Relaxed structures from a DFT study of AlCp adsorbed on Al/Ir-terminated IrAl(110)

They can include metastable forms and reference structures, such as a clean host or a free molecule. Learned potentials proposed many of the starting structures, and made any amorphous part.

A slab (Al33C5H5Ir32), relaxed in rev-vdW-DF2 with the first 32 atoms held:
75
Lattice="10.4141 0 0 -3.4714 9.8185 0 0 0 22.5" pbc="T T F"
Ir 0.868 1.227 6
Al 3.471 1.227 6
Ir 6.075 1.227 6
Al 8.678 1.227 6
Al 0 3.682 6
Ir 2.603 3.682 6
Al 5.207 3.682 6
Ir 7.81 3.682 6
Ir -0.868 6.136 6
Al 1.736 6.136 6
Ir 4.339 6.136 6
Al 6.943 6.136 6
Al -1.736 8.591 6
Ir 0.868 8.591 6
Al 3.471 8.591 6
Ir 6.075 8.591 6
Al 0 0 8.126
Ir 2.603 0 8.126
Al 5.207 0 8.126
Ir 7.81 0 8.126
Ir -0.868 2.455 8.126
Al 1.736 2.455 8.126
Ir 4.339 2.455 8.126
Al 6.943 2.455 8.126
Al -1.736 4.909 8.126
Ir 0.868 4.909 8.126
Al 3.471 4.909 8.126
Ir 6.075 4.909 8.126
Ir -2.603 7.364 8.126
Al 0 7.364 8.126
Ir 2.603 7.364 8.126
Al 5.207 7.364 8.126
Ir 0.87 1.225 10.198
Ir 6.073 1.229 10.198
Ir 2.607 3.681 10.198
Ir 7.795 3.69 10.208
Ir -0.88 6.148 10.208
Ir 4.352 6.124 10.208
Ir 0.865 8.592 10.198
Ir 6.09 8.583 10.208
Al 3.471 1.227 10.274
Al 8.678 1.227 10.266
Al 0.004 3.679 10.279
Al 5.198 3.669 10.281
Al 1.736 6.136 10.266
Al 6.943 6.136 10.297
Al -1.727 8.604 10.28
Al 3.468 8.594 10.279
Ir 2.611 0.01 12.288
Ir 7.811 0.026 12.277
Ir 4.332 2.444 12.288
Ir 9.546 2.428 12.277
Ir 0.893 4.918 12.277
Ir 2.58 7.355 12.277
Al -1.674 4.866 12.427
Ir 6.085 4.923 12.355
Al 5.147 7.407 12.43
Ir 7.802 7.351 12.353
Al 1.726 2.461 12.526
Al 6.937 2.466 12.534
Al 3.485 4.907 12.534
Al -0.013 7.366 12.535
Al -3.465 9.807 12.536
Al 1.745 9.811 12.526
Al 6.948 6.132 14.351
H 7.067 3.837 16.208
C 7.023 4.922 16.249
H 4.819 5.33 16.232
H -1.228 5.514 16.18
C 8.14 5.807 16.228
C 6.221 7.083 16.248
C 7.644 7.142 16.236
H 5.545 7.935 16.221
H -2.169 8.046 16.173
C 5.838 5.71 16.262

A slab (Al33C5H5Ir32), relaxed in rev-vdW-DF2 with the first 32 atoms held:
75
Lattice="10.4141 0 0 -3.4714 9.8185 0 0 0 22.5" pbc="T T F"
Ir 0.868 1.227 6
Al 3.471 1.227 6
Ir 6.075 1.227 6
Al 8.678 1.227 6
Al 0 3.682 6
Ir 2.603 3.682 6
Al 5.207 3.682 6
Ir 7.81 3.682 6
Ir -0.868 6.136 6
Al 1.736 6.136 6
Ir 4.339 6.136 6
Al 6.943 6.136 6
Al -1.736 8.591 6
Ir 0.868 8.591 6
Al 3.471 8.591 6
Ir 6.075 8.591 6
Al 0 0 8.126
Ir 2.603 0 8.126
Al 5.207 0 8.126
Ir 7.81 0 8.126
Ir -0.868 2.455 8.126
Al 1.736 2.455 8.126
Ir 4.339 2.455 8.126
Al 6.943 2.455 8.126
Al -1.736 4.909 8.126
Ir 0.868 4.909 8.126
Al 3.471 4.909 8.126
Ir 6.075 4.909 8.126
Ir -2.603 7.364 8.126
Al 0 7.364 8.126
Ir 2.603 7.364 8.126
Al 5.207 7.364 8.126
Ir 0.881 1.215 10.208
Ir 6.062 1.24 10.208
Ir 2.619 3.674 10.208
Ir 7.808 3.683 10.198
Ir -0.87 6.139 10.198
Ir 4.341 6.134 10.198
Ir 0.852 8.599 10.208
Ir 6.078 8.59 10.198
Al 3.471 1.227 10.297
Al 8.678 1.227 10.266
Al -0.004 3.685 10.279
Al 5.216 3.694 10.281
Al 1.736 6.137 10.266
Al 6.943 6.137 10.274
Al -1.745 8.579 10.28
Al 3.475 8.588 10.279
Ir 7.835 0.009 12.277
Ir 9.522 2.446 12.277
Ir 0.868 4.935 12.277
Ir 6.082 4.92 12.288
Ir 2.603 7.338 12.277
Ir 7.803 7.354 12.288
Ir 2.613 0.013 12.353
Ir 4.329 2.441 12.355
Al 1.675 2.498 12.428
Al 1.796 9.775 12.429
Al 6.93 2.457 12.534
Al -1.726 4.903 12.526
Al 3.477 4.898 12.534
Al -0.006 7.375 12.536
Al 5.198 7.371 12.526
Al -3.459 9.817 12.535
Al 3.471 1.23 14.351
C 2.755 0.232 16.236
C 4.18 0.249 16.242
C 2.299 1.582 16.235
H 1.262 1.906 16.194
H 5.633 1.959 16.225
H 3.431 3.519 16.217
H -1.343 9.166 16.173
H 1.359 9.196 16.207
C 4.604 1.61 16.258
C 3.443 2.433 16.253

A slab (Al33C5H5Ir32), relaxed in rev-vdW-DF2 with the first 32 atoms held:
75
Lattice="10.4141 0 0 -3.4714 9.8185 0 0 0 22.5" pbc="T T F"
Ir 0.868 1.227 6
Al 3.471 1.227 6
Ir 6.075 1.227 6
Al 8.678 1.227 6
Al 0 3.682 6
Ir 2.603 3.682 6
Al 5.207 3.682 6
Ir 7.81 3.682 6
Ir -0.868 6.136 6
Al 1.736 6.136 6
Ir 4.339 6.136 6
Al 6.943 6.136 6
Al -1.736 8.591 6
Ir 0.868 8.591 6
Al 3.471 8.591 6
Ir 6.075 8.591 6
Al 0 0 8.126
Ir 2.603 0 8.126
Al 5.207 0 8.126
Ir 7.81 0 8.126
Ir -0.868 2.455 8.126
Al 1.736 2.455 8.126
Ir 4.339 2.455 8.126
Al 6.943 2.455 8.126
Al -1.736 4.909 8.126
Ir 0.868 4.909 8.126
Al 3.471 4.909 8.126
Ir 6.075 4.909 8.126
Ir -2.603 7.364 8.126
Al 0 7.364 8.126
Ir 2.603 7.364 8.126
Al 5.207 7.364 8.126
Ir 6.079 1.195 10.209
Ir 0.838 1.258 10.229
Ir 2.619 3.667 10.212
Ir 7.842 3.688 10.209
Ir -0.86 6.132 10.2
Ir 4.359 6.127 10.212
Ir 0.874 8.585 10.2
Ir 6.037 8.609 10.229
Al 3.459 1.208 10.261
Al 8.688 1.22 10.286
Al 0.017 3.695 10.312
Al 5.198 3.688 10.289
Al 1.741 6.133 10.262
Al 6.957 6.154 10.261
Al -1.728 8.586 10.273
Al 3.465 8.571 10.312
Al 6.983 2.426 12.22
Ir 2.607 0.004 12.282
Ir 0.897 4.95 12.3
Ir 2.575 7.323 12.3
Ir 7.808 7.359 12.282
Ir 4.356 2.432 12.351
Ir 9.524 2.416 12.45
Ir 6.102 4.9 12.351
Al -3.403 9.77 12.398
Ir 7.84 0.033 12.451
Al 1.766 2.488 12.477
Al -1.713 4.936 12.492
Al 3.468 4.911 12.518
Al 5.186 7.324 12.477
Al 1.719 9.789 12.492
Al -0.014 7.374 12.566
Al 5.686 3.343 14.21
C 8.732 0.269 14.458
C 7.352 0.704 14.538
C 9.601 1.498 14.458
C 8.731 2.654 14.538
H 0.17 1.471 14.935
C 7.309 2.197 14.865
H 5.615 9.17 14.935
H 6.605 0.052 14.998
H 9.098 3.576 14.996
H 7.209 2.269 15.971
